Relaxed structures: ScHf2Ir9

One point defect at a time was put into ScHf2Ir9: Hf vacancy; Ir vacancy (site 1 of 4). The perfect cell has 24 atoms. Its lattice was held, and the atoms relaxed.

ScHf2Ir9 (P4/mmm), relaxed in r2SCAN (VASP):
{"group": "P4/mmm", "cell": {"a": 3.938, "c": 11.805}, "sites": [["Hf", "2g", 0, 0, 0.3324], ["Ir", "1c", 0.5, 0.5, 0], ["Ir", "2e", 0, 0.5, 0.5], ["Ir", "2h", 0.5, 0.5, 0.3333], ["Ir", "4i", 0, 0.5, 0.1668], ["Sc", "1a", 0, 0, 0]]}

ScHf2Ir9 (P4/mmm), relaxed in PBEsol (VASP):
{"group": "P4/mmm", "cell": {"a": 3.916, "c": 11.731}, "sites": [["Hf", "2g", 0, 0, 0.3322], ["Ir", "1c", 0.5, 0.5, 0], ["Ir", "2e", 0, 0.5, 0.5], ["Ir", "2h", 0.5, 0.5, 0.3332], ["Ir", "4i", 0, 0.5, 0.1663], ["Sc", "1a", 0, 0, 0]]}

A neutral Hf vacancy in ScHf2Ir9 (P4/mmm), 24-atom cell, relaxed in r2SCAN (VASP):
{"group": "I4mm", "cell": {"a": 5.57, "c": 23.611}, "sites": [["Hf", "2a", 0, 0, 0.3356], ["Hf", "2a", 0, 0, 0.666], ["Hf", "2a", 0, 0, 0.8279], ["Ir", "4b", 0, 0.5, 0.0012], ["Ir", "4b", 0, 0.5, 0.1667], ["Ir", "4b", 0, 0.5, 0.3322], ["Ir", "8c", 0.2344, 0.2344, 0.0877], ["Ir", "8c", 0.2378, 0.2378, 0.2463], ["Ir", "8c", 0.2499, 0.2499, 0.9163], ["Sc", "2a", 0, 0, 0.5056], ["Sc", "2a", 0, 0, 0.9974]]}

A neutral Hf vacancy in ScHf2Ir9 (P4/mmm), 24-atom cell, relaxed in PBEsol (VASP):
{"group": "I4mm", "cell": {"a": 5.538, "c": 23.462}, "sites": [["Hf", "2a", 0, 0, 0.3355], ["Hf", "2a", 0, 0, 0.6658], ["Hf", "2a", 0, 0, 0.8281], ["Ir", "4b", 0, 0.5, 0.0012], ["Ir", "4b", 0, 0.5, 0.1666], ["Ir", "4b", 0, 0.5, 0.3323], ["Ir", "8c", 0.2348, 0.2348, 0.0874], ["Ir", "8c", 0.238, 0.238, 0.2463], ["Ir", "8c", 0.2498, 0.2498, 0.9166], ["Sc", "2a", 0, 0, 0.5053], ["Sc", "2a", 0, 0, 0.9977]]}

A neutral Ir vacancy (site 1 of 4) in ScHf2Ir9 (P4/mmm), 24-atom cell, relaxed in r2SCAN (VASP):
{"group": "I4/mmm", "cell": {"a": 5.57, "c": 23.611}, "sites": [["Hf", "8g", 0, 0.5, 0.1665], ["Ir", "2b", 0, 0, 0.5], ["Ir", "4e", 0, 0, 0.1667], ["Ir", "4e", 0, 0, 0.3342], ["Ir", "8f", 0.25, 0.25, 0.25], ["Ir", "16m", 0.2468, 0.2468, 0.0838], ["Sc", "4c", 0, 0.5, 0]]}

A neutral Ir vacancy (site 1 of 4) in ScHf2Ir9 (P4/mmm), 24-atom cell, relaxed in PBEsol (VASP):
{"group": "I4/mmm", "cell": {"a": 5.538, "c": 23.462}, "sites": [["Hf", "8g", 0, 0.5, 0.1663], ["Ir", "2b", 0, 0, 0.5], ["Ir", "4e", 0, 0, 0.1666], ["Ir", "4e", 0, 0, 0.3341], ["Ir", "8f", 0.25, 0.25, 0.25], ["Ir", "16m", 0.2469, 0.2469, 0.0834], ["Sc", "4c", 0, 0.5, 0]]}
